Relaxed structures from a DFT study of gaseous P(NMe2)2; name: bis(dimethylamido)phosphorus

They can include metastable forms and fragments. An ion may have rearranged or come apart. Learned potentials proposed many of the starting structures.

The neutral form of P(NMe2)2 (4 C, 12 H, 2 N and 1 P atoms, doublet), relaxed in ωB97X-D3(BJ):
19
pbc="F F F"
P 0.19 -1.251 -0.477
C 0.847 1.394 -0.938
N 1.24 0.083 -0.453
C 2.663 -0.184 -0.535
H 1.165 1.551 -1.987
H -0.246 1.495 -0.888
H 1.301 2.189 -0.32
H 2.87 -1.206 -0.186
H 3.226 0.518 0.106
H 3.048 -0.082 -1.569
C -1.083 0.161 1.529
N -1.168 -0.559 0.272
C -2.457 -1.173 0.02
H -1.787 1.012 1.538
H -0.065 0.55 1.665
H -1.326 -0.493 2.389
H -2.425 -1.729 -0.929
H -3.244 -0.402 -0.061
H -2.75 -1.874 0.825

The cation of P(NMe2)2 (4 C, 12 H, 2 N and 1 P atoms, charge +1, singlet), relaxed in ωB97X-D3(BJ):
19
pbc="F F F"
P -0.417 0.117 1.14
C 1.88 1.238 1.638
N 0.954 0.766 0.587
C 1.396 1.056 -0.782
H 2.055 2.316 1.516
H 2.833 0.696 1.558
H 1.452 1.05 2.634
H 2.179 0.352 -1.101
H 1.813 2.074 -0.794
H 0.552 1.023 -1.478
C -2.568 -1.048 0.251
N -1.157 -0.708 -0.032
C -0.642 -1.265 -1.289
H -2.861 -0.66 1.237
H -2.693 -2.14 0.238
H -3.215 -0.591 -0.512
H 0.452 -1.301 -1.278
H -0.995 -0.682 -2.152
H -1.02 -2.293 -1.382

The anion of P(NMe2)2 (4 C, 12 H, 2 N and 1 P atoms, charge -1, singlet), relaxed in ωB97X-D3(BJ):
19
pbc="F F F"
P 0.153 -1.704 -0.402
C 0.607 0.57 -1.965
N 1.136 -0.357 -0.993
C 2.114 0.272 -0.136
H 1.413 0.99 -2.608
H -0.117 0.046 -2.607
H 0.085 1.441 -1.502
H 2.503 -0.471 0.575
H 1.697 1.123 0.455
H 2.965 0.683 -0.724
C -0.616 -0.48 1.986
N -1.027 -0.964 0.689
C -2.122 -0.186 0.158
H -0.256 0.577 1.967
H 0.206 -1.107 2.363
H -1.454 -0.515 2.718
H -2.416 -0.596 -0.82
H -1.866 0.891 0.012
H -3.005 -0.213 0.835
